Relaxed structures: Pm-3m ScPt(110) on Fm-3m Na2O(111)

4 cells of ScPt(110) on 5 of Na2O(111), with [001] along [1-21]; the film is strained by +4.0% and +1.9% in the plane and −2.4% along its normal. The learned potential PET-MAD placed the film on the substrate, for up to three pairs of terminations. DFT then relaxed up to 6 Å on each side of the interface, with the rest of the substrate held and the rest of the film rigid, and the same atoms of each slab alone.

The interface (60 Na, 30 O, 20 Pt and 20 Sc atoms), relaxed in r2SCAN+rVV10:
130
Lattice="0 6.6883 0 -9.6538 -3.3442 0 0 0 43.2" pbc="T T F"
Na -7.717 -0.005 7.153
Na -3.856 -0.005 7.153
Na -9.648 3.339 7.153
Na -5.787 3.339 7.153
Na -1.925 3.339 7.153
O -7.718 -2.231 7.975
O -9.649 1.113 7.975
O -5.787 1.113 7.975
O -1.926 1.113 7.975
O -3.856 4.457 7.975
Na -9.648 -1.116 8.782
Na -5.786 -1.116 8.782
Na -7.717 2.228 8.782
Na -3.855 2.228 8.782
Na -1.925 5.572 8.782
Na -7.723 -2.232 10.358
Na -5.792 1.112 10.358
Na -1.931 1.112 10.358
Na -3.862 4.456 10.358
Na 0 4.456 10.358
O -9.651 -1.116 11.138
O -5.789 -1.116 11.138
O -7.72 2.228 11.138
O -3.859 2.228 11.138
O -1.928 5.572 11.138
Na -7.723 0 11.926
Na -3.862 0 11.926
Na 0 0 11.926
Na -5.792 3.344 11.926
Na -1.931 3.344 11.926
Na -5.792 -1.115 13.502
Na -7.723 2.229 13.502
Na -3.862 2.229 13.502
Na 0 2.229 13.502
Na -1.931 5.574 13.502
O -7.723 0 14.29
O -3.862 0 14.29
O 0 0 14.29
O -5.792 3.344 14.29
O -1.931 3.344 14.29
Na -7.723 -2.229 15.079
Na -5.792 1.115 15.079
Na -1.931 1.115 15.079
Na -3.862 4.459 15.079
Na 0 4.459 15.079
Na -7.723 0 16.655
Na -3.862 0 16.655
Na 0 0 16.655
Na -5.792 3.344 16.655
Na -1.931 3.344 16.655
O -7.723 -2.229 17.443
O -5.792 1.115 17.443
O -1.931 1.115 17.443
O -3.862 4.459 17.443
O 0 4.459 17.443
Na -5.792 -1.115 18.232
Na -7.723 2.229 18.232
Na -3.862 2.229 18.232
Na 0 2.229 18.232
Na -1.931 5.574 18.232
Na -5.736 1.141 19.794
Na -1.867 1.118 19.785
Na -3.924 4.459 19.786
Na -0.054 4.489 19.802
Na -7.721 -2.354 19.938
O -3.804 2.206 20.51
O -1.985 5.551 20.514
O -5.779 -1.11 20.657
O -7.722 2.198 20.695
O -0.011 2.235 20.674
Na -7.719 0.025 21.104
Na -3.74 0.067 21.341
Na -2.051 3.409 21.347
Na -5.537 3.092 21.645
Na -0.258 6.464 21.644
Na -9.55 -1.264 22.924
Na -5.868 -1.286 22.898
Na -7.728 2.423 23.099
O -9.626 -3.266 23.965
O -5.828 3.414 23.965
Na -3.728 2.348 24.395
Na -2.085 5.704 24.373
Na -7.72 -2.247 25.141
Na -9.545 1.408 25.423
Na -5.936 1.375 25.421
Na -1.139 1.442 25.484
Na -4.656 4.774 25.486
O -2.445 3.725 25.647
O -7.758 0.028 25.713
O -3.342 0.38 25.656
Sc -3.142 0.227 27.549
Sc -2.647 3.572 27.543
Sc -7.749 0.036 27.614
Pt -5.249 2.039 28.131
Pt -0.526 5.369 28.146
Pt -5.402 -1.61 28.168
Pt -0.418 1.723 28.173
Sc -7.73 3.429 28.18
Sc -5.323 0.205 30.089
Pt -2.875 1.874 30.109
Sc -0.496 3.541 30.099
Pt -2.922 5.205 30.115
Pt -7.714 -1.456 30.214
Sc -0.593 0.183 30.232
Pt -7.718 1.759 30.214
Sc -5.238 3.531 30.225
Pt -5.371 -1.492 32.372
Sc -7.785 0.18 32.372
Sc -2.958 0.18 32.372
Pt -5.371 1.852 32.372
Pt -0.544 1.852 32.372
Sc -7.785 3.524 32.372
Sc -2.958 3.524 32.372
Pt -0.544 5.196 32.372
Pt -7.799 -1.494 34.645
Sc -5.376 0.182 34.614
Sc -0.549 0.182 34.614
Pt -7.799 1.851 34.645
Pt -2.973 1.851 34.645
Sc -5.376 3.526 34.614
Sc -0.549 3.526 34.614
Pt -2.973 5.195 34.645
Pt -5.387 -1.492 36.656
Pt -5.387 1.853 36.656
Pt -0.56 1.853 36.656
Pt -0.56 5.197 36.656
Sc -7.792 0.182 36.85
Sc -2.966 0.182 36.85
Sc -7.792 3.526 36.85
Sc -2.966 3.527 36.85

The strained slab of Pm-3m ScPt(110) alone (20 Pt and 20 Sc atoms), relaxed in r2SCAN+rVV10:
40
Lattice="0 6.6883 0 -9.6538 -3.3442 0 0 0 22.4" pbc="T T F"
Sc -7.731 0.22 6.755
Sc -2.903 0.22 6.757
Sc -7.73 3.565 6.757
Sc -2.905 3.564 6.756
Pt -5.322 -1.454 6.945
Pt -5.32 1.891 6.944
Pt -0.492 1.89 6.944
Pt -0.497 5.236 6.944
Pt -7.731 -1.45 8.95
Pt -7.734 1.889 8.949
Pt -2.904 1.893 8.948
Sc -5.319 0.219 8.992
Sc -0.492 0.219 8.993
Sc -5.318 3.563 8.993
Sc -0.492 3.563 8.992
Pt -2.907 5.235 8.95
Pt -5.322 -1.453 11.202
Sc -7.735 0.219 11.202
Sc -2.908 0.219 11.202
Pt -5.322 1.891 11.202
Pt -0.495 1.891 11.202
Sc -7.735 3.563 11.202
Sc -2.908 3.563 11.202
Pt -0.495 5.235 11.202
Sc -5.327 0.22 13.445
Sc -0.5 0.221 13.445
Sc -5.327 3.565 13.445
Sc -0.5 3.565 13.445
Pt -7.75 -1.455 13.476
Pt -7.75 1.889 13.476
Pt -2.923 1.889 13.476
Pt -2.923 5.234 13.476
Pt -5.337 -1.453 15.487
Pt -5.337 1.891 15.487
Pt -0.51 1.891 15.487
Pt -0.51 5.235 15.487
Sc -7.743 0.221 15.68
Sc -2.916 0.221 15.68
Sc -7.743 3.565 15.68
Sc -2.916 3.565 15.68
